Relaxed surfaces of La3YO6 (Ia-3)

Miller indices refer to the conventional cell with roughly a = 11.2 Å. A slab's termination, or an adsorbate's site, needn't be the most stable one. Unless it was free, the lattice is the bulk crystal's, which may come from another functional.

A (111) slab (36 La, 72 O and 12 Y atoms), relaxed in HSE06+D4 with the first 62 atoms held:
120
Lattice="15.8277 0 0 7.9138 13.7071 0 0 0 24.2391" pbc="T T F"
O 6.09 3.542 6.717
O 9.715 3.502 6.717
O 7.937 6.662 6.717
O 8.08 0.024 7.028
O 3.894 6.698 7.028
O 11.767 6.985 7.028
O 17.841 3.766 7.22
O 16.053 6.785 7.163
O 10.169 10.081 7.22
O 13.677 10.12 7.163
O 17.753 10.51 7.163
O 19.474 13.567 7.22
La 6.223 1.377 7.521
Y 7.914 4.569 7.523
La 11.524 4.701 7.521
La 5.994 7.629 7.521
La 13.879 7.742 7.463
La 18.011 8.149 7.463
La 15.593 11.524 7.463
La 9.857 1.402 7.742
La 4.199 4.47 7.742
La 9.685 7.835 7.742
Y 15.91 4.641 7.824
Y 11.892 11.315 7.824
Y 19.681 11.458 7.824
La 13.49 0.943 7.893
La 1.985 1.553 7.893
La 8.266 11.211 7.893
O 15.512 2.297 8.101
O 21.91 12.285 8.101
O 10.061 12.832 8.101
O 13.799 5.343 8.342
O 20.129 9.279 8.342
O 13.555 12.792 8.342
O 4.19 2.064 8.592
O 11.946 2.597 8.592
O 7.606 9.047 8.592
O 7.82 2.503 8.789
O 9.751 5.521 8.789
O 6.171 5.684 8.789
O 14.018 8.138 9.79
O 17.598 8.071 9.79
O 15.866 11.205 9.79
O 16.145 4.641 9.989
O 11.774 11.112 9.989
O 19.564 11.661 9.989
O 10.111 0.944 10.233
O 13.643 0.9 10.218
O 1.872 1.441 10.218
O 3.676 4.479 10.233
O 9.955 8.284 10.233
O 8.226 11.365 10.218
La 15.507 2.393 10.675
La 14.089 5.825 10.667
La 19.566 9.289 10.667
La 21.83 12.233 10.675
La 13.828 12.3 10.667
La 10.147 12.789 10.675
Y 3.957 2.285 10.87
Y 11.871 2.285 10.87
Y 7.914 9.138 10.87
Y 15.828 9.138 10.87
La 8.243 2.174 11.041
La 5.675 5.481 11.041
La 17.83 5.979 11.034
La 9.823 6.052 11.041
La 12.09 8.984 11.034
La 17.563 12.452 11.034
O 4.235 0.087 11.491
O 6.045 3.127 11.492
O 13.635 3.625 11.491
O 10.097 3.672 11.492
O 7.599 6.909 11.492
O 5.871 9.996 11.491
O 12.087 6.614 11.702
O 19.884 7.161 11.702
O 15.512 13.64 11.702
O 15.791 7.068 11.915
O 17.638 10.141 11.915
O 14.053 10.205 11.915
O 15.913 2.058 12.916
O 9.653 12.604 12.916
O 21.916 12.752 12.916
O 11.792 1.976 13.114
O 3.729 2.507 13.114
O 8.22 9.224 13.114
O 18.104 5.486 13.338
O 11.527 8.993 13.338
O 17.852 12.935 13.338
O 8.232 2.281 13.589
O 5.773 5.437 13.589
O 9.736 5.989 13.589
La 5.939 3.01 13.791
La 10.252 3.638 13.791
La 7.551 7.059 13.791
Y 11.979 6.821 13.857
Y 19.759 6.964 13.857
Y 15.745 13.63 13.857
La 3.717 0.106 13.955
La 13.878 3.166 13.955
La 6.147 10.435 13.955
La 17.51 3.189 14.141
La 9.834 10.655 14.141
La 20.138 13.57 14.141
Y 0 0 14.18
La 16.066 6.75 14.211
La 13.64 10.126 14.211
La 17.777 10.539 14.211
O 5.905 0.799 14.447
O 12.183 4.715 14.447
O 5.653 8.194 14.447
O 13.907 7.769 14.494
O 17.974 8.16 14.494
O 15.602 11.486 14.494
O 15.662 4.542 14.616
O 19.89 11.293 14.616
O 11.93 11.579 14.616
O 1.822 1.041 14.96
O 14.015 1.058 14.96
O 7.904 11.608 14.96

A (111) slab (48 La, 96 O and 16 Y atoms), relaxed in r2SCAN:
160
Lattice="15.8277 0 0 7.9138 13.7071 0 0 0 27.4699" pbc="T T F"
O 6.08 3.545 7.944
O 9.717 3.493 7.944
O 7.944 6.669 7.944
O 8.068 0.021 8.251
O 3.898 6.71 8.251
O 11.776 6.976 8.251
O 16.056 6.783 8.421
O 13.674 10.118 8.421
O 17.753 10.513 8.421
O 17.83 3.762 8.48
O 10.171 10.092 8.48
O 19.482 13.561 8.48
La 6.214 1.379 8.746
La 11.526 4.692 8.746
La 6.001 7.636 8.746
La 13.879 7.736 8.702
La 18.017 8.152 8.702
La 15.588 11.527 8.702
Y 7.914 4.569 8.751
La 9.845 1.397 8.981
La 4.201 4.483 8.981
La 9.696 7.827 8.981
Y 15.911 4.649 9.101
Y 11.899 11.311 9.101
Y 19.674 11.454 9.101
La 13.485 0.94 9.164
La 1.986 1.559 9.164
La 8.271 11.208 9.164
O 15.51 2.298 9.396
O 21.91 12.283 9.396
O 10.063 12.833 9.396
O 13.796 5.344 9.604
O 20.129 9.275 9.604
O 13.558 12.795 9.604
O 4.185 2.074 9.848
O 11.939 2.587 9.848
O 7.618 9.046 9.848
O 7.815 2.485 9.99
O 9.769 5.525 9.99
O 6.158 5.697 9.99
O 14.013 8.135 11.029
O 17.604 8.068 11.029
O 15.866 11.212 11.029
O 16.14 4.643 11.271
O 11.778 11.116 11.271
O 19.565 11.656 11.271
O 10.099 0.908 11.473
O 13.651 0.896 11.494
O 1.864 1.437 11.494
O 3.651 4.508 11.473
O 9.992 8.292 11.473
O 8.227 11.374 11.494
La 15.513 2.397 11.93
La 14.075 5.845 11.931
La 19.556 9.267 11.931
La 21.823 12.236 11.93
La 13.852 12.302 11.931
La 10.147 12.781 11.93
Y 3.982 2.345 12.109
Y 11.806 2.276 12.109
Y 7.954 9.086 12.109
Y 15.828 9.138 12.102
La 8.167 2.155 12.303
La 5.696 5.557 12.303
La 9.878 5.996 12.303
La 17.847 6.008 12.326
La 12.107 8.954 12.326
La 17.528 12.452 12.326
O 6.017 3.193 12.688
O 10.054 3.614 12.688
O 7.671 6.9 12.688
O 4.24 0.104 12.784
O 13.618 3.62 12.784
O 5.884 9.983 12.784
O 12.125 6.626 13.052
O 19.854 7.188 13.052
O 15.503 13.6 13.052
O 15.781 7.1 13.2
O 17.616 10.117 13.2
O 14.086 10.198 13.2
O 15.875 2.038 14.269
O 9.656 12.647 14.269
O 21.953 12.729 14.269
O 11.801 1.95 14.418
O 3.702 2.512 14.418
O 8.238 9.245 14.418
O 18.038 5.518 14.686
O 11.587 9.034 14.686
O 17.858 12.862 14.686
O 8.157 2.238 14.782
O 5.773 5.524 14.782
O 9.811 5.945 14.782
La 3.72 0.184 15.144
La 13.808 3.13 15.144
La 6.213 10.393 15.144
La 5.95 3.142 15.167
La 10.131 3.581 15.167
La 7.661 6.983 15.167
Y 0 0 15.367
Y 7.874 0.052 15.361
Y 11.846 6.793 15.361
Y 4.022 6.863 15.361
La 17.58 3.293 15.539
La 16.142 6.741 15.54
La 13.594 10.065 15.54
La 9.889 10.543 15.539
La 17.747 10.609 15.54
La 20.014 13.578 15.539
O 5.835 0.846 15.997
O 12.177 4.63 15.997
O 13.964 7.701 15.976
O 5.729 8.23 15.997
O 18.004 8.243 15.976
O 15.515 11.471 15.976
O 15.516 4.495 16.199
O 20.004 11.189 16.199
O 11.963 11.73 16.199
O 1.815 1.003 16.441
O 14.051 1.07 16.441
O 7.875 11.634 16.441
O 9.669 3.441 17.48
O 6.059 3.613 17.48
O 8.013 6.653 17.48
O 8.21 0.092 17.622
O 3.889 6.551 17.622
O 11.643 7.064 17.622
O 17.86 3.794 17.866
O 10.184 10.05 17.866
O 19.44 13.57 17.866
O 16.146 6.84 18.074
O 13.678 10.012 18.074
O 17.659 10.563 18.074
La 13.842 7.579 18.306
La 18.171 8.198 18.306
La 15.47 11.637 18.306
Y 15.745 4.489 18.369
Y 19.896 11.391 18.369
Y 11.843 11.535 18.369
La 6.132 1.311 18.489
La 11.627 4.655 18.489
La 5.983 7.741 18.489
La 9.826 1.502 18.724
La 4.302 4.446 18.724
Y 7.914 4.569 18.719
La 9.613 7.759 18.724
La 13.639 0.987 18.768
La 1.949 1.402 18.768
La 8.154 11.318 18.768
O 15.6 2.355 19.049
O 13.825 5.376 18.99
O 20.087 9.285 18.99
O 21.816 12.332 19.049
O 10.067 12.727 19.049
O 13.571 12.754 18.99
O 4.052 2.162 19.219
O 11.929 2.428 19.219
O 7.76 9.117 19.219
O 7.883 2.469 19.526
O 6.11 5.645 19.526
O 9.748 5.593 19.526

A (110) slab (24 La, 48 O and 8 Y atoms), relaxed in r2SCAN with the first 33 atoms held:
80
Lattice="9.6924 0 0 -3.2308 9.1381 0 0 0 30.0463" pbc="T T F"
La -0.204 3.138 12.027
La 3.026 7.707 12.027
O 3.897 5.407 12.113
O 5.894 0.95 12.188
O 7.127 3.653 12.248
La 3.435 0.998 12.278
O 0.666 4.647 13.699
O -2.302 6.642 13.759
La -3.026 8.994 13.755
O 4.159 2.604 13.946
Y 6.462 2.285 14.006
Y 0 6.854 14.006
O 8.764 1.965 14.066
La 3.026 4.714 14.256
O 2.302 7.065 14.252
O -0.666 9.06 14.313
La -0.204 3.571 15.734
O 5.796 0.916 15.763
O 7.029 3.619 15.823
O 5.796 8.301 15.898
La 3.435 1.431 15.984
La 6.666 6 15.984
O 4.3 5.549 16.145
O -0.568 5.947 16.07
O 2.162 3.485 16.205
La 3.435 7.851 16.234
O 2.302 0.108 17.656
La 6.666 2.14 17.712
O -0.568 2.241 17.716
O 2.162 6.633 17.903
Y 0 0 17.963
O 4.3 2.505 18.023
Y 3.231 4.569 17.963
O 2.595 3.696 8.03
La 3.043 8.188 7.96
O -1.009 5.211 8.129
O 0.724 8.246 8.131
La 3.443 1.452 8.181
La 6.605 6.09 8.195
O 5.888 1.188 8.334
La 0.318 3.258 8.374
O 5.322 8.022 8.388
O 1.25 1.066 8.555
O 5.539 4.719 9.658
La 0.167 6.693 9.735
O 2.683 6.81 9.765
Y -0.013 0.042 10.024
O 8.637 2.078 9.995
Y 3.234 4.561 10.005
O -2.225 7.065 10.068
O 3.836 2.353 10.32
La 6.298 2.436 10.295
O 0.969 4.406 10.312
La 6.243 5.859 11.812
O 1.061 1.103 11.853
O 0.545 7.728 11.918
O 5.383 8.132 11.907
La -0.203 7.025 18.13
O 7.024 6.907 18.22
O 4.15 9.017 18.285
La 3.05 1.315 19.71
O 7.07 3.302 19.783
O 2.192 3.582 19.761
O 4.296 5.632 19.804
La -0.164 3.189 19.924
O 0.611 0.838 20.038
O -0.584 5.584 20.069
La 3.054 7.693 20.054
O 0.704 8.226 20.117
La 6.662 5.696 20.361
O 7.244 0.139 21.525
O 4.309 2.093 21.473
Y 0.033 6.894 21.626
Y 6.513 2.395 21.675
La 3.516 4.382 21.654
O 2.088 6.265 21.875
O -2.117 7.42 21.863
La 9.407 0.245 22.044
O 8.805 2.467 22.032
O 5.776 4.429 22.115
